Relaxed point defects in NiS15Ca16 (Im-3m)

Each is one defect in a periodic cell, named by the atoms that it adds and removes. Nearby atoms may have rearranged, and its site needn't be the most stable one. Unless it was free, the lattice is the bulk crystal's, which may come from another functional.

One S vacancy (Ca32Ni2S29), relaxed in r2SCAN:
63
Lattice="0 0 -11.3898 0 11.3898 0 11.3898 11.3898 -11.3898" pbc="T T T"
S 8.541 11.384 -19.922
S 8.551 17.07 -19.934
S 5.695 11.389 -17.083
Ca 8.542 11.385 -17.08
S 8.551 14.235 -17.099
Ca 8.557 17.08 -17.09
S 8.541 19.925 -17.086
Ca 5.695 5.695 -14.223
S 5.695 8.539 -14.241
Ca 8.542 8.543 -14.237
S 2.848 11.391 -14.235
Ca 5.695 11.389 -14.233
S 8.542 11.391 -14.235
S 5.695 14.24 -14.247
Ca 8.539 14.237 -14.24
S 8.541 17.084 -14.244
S 2.849 2.857 -11.396
S 0 5.706 -11.385
Ca 2.848 5.7 -11.394
S 5.695 5.697 -11.391
S 2.848 8.545 -11.388
Ca 5.695 8.547 -11.391
S 8.542 8.545 -11.388
Ca 2.842 11.397 -11.382
S 5.695 11.393 -11.387
Ca 8.548 11.397 -11.382
Ca 5.695 14.237 -11.398
S 8.541 14.247 -11.396
Ca 8.542 17.09 -11.394
Ni 0 0.065 -11.325
Ca 2.854 14.223 -8.556
Ca 8.536 14.223 -8.556
Ca 5.695 17.081 -8.558
Ca 0 5.721 -8.547
S 2.839 5.68 -8.544
S 0 8.546 -8.542
Ca 2.85 8.539 -8.543
S 5.695 8.532 -8.54
Ca 8.539 8.539 -8.543
Ca 0 11.385 -8.514
S 2.849 11.384 -8.532
Ca 5.695 11.382 -8.543
S 5.695 14.234 -8.546
S 0 0.004 -5.683
Ca 0 2.843 -5.669
S 2.839 2.846 -5.71
S 0 5.683 -5.707
Ca 2.833 5.69 -5.7
Ca 0 8.541 -5.692
S 2.849 8.535 -5.696
Ca 5.695 8.557 -5.695
Ca 2.848 11.385 -5.69
Ca 5.695 14.221 -5.699
Ni 5.695 17.082 -5.698
S 2.849 5.694 -2.855
S 0 8.534 -2.856
Ca 2.85 14.237 -2.85
S 0 2.848 -2.844
Ca 0 5.698 -2.849
Ca 2.848 8.543 -2.847
Ca 0 11.381 -2.833
Ca 0 2.876 -0.005
Ca 0 8.557 -0.009
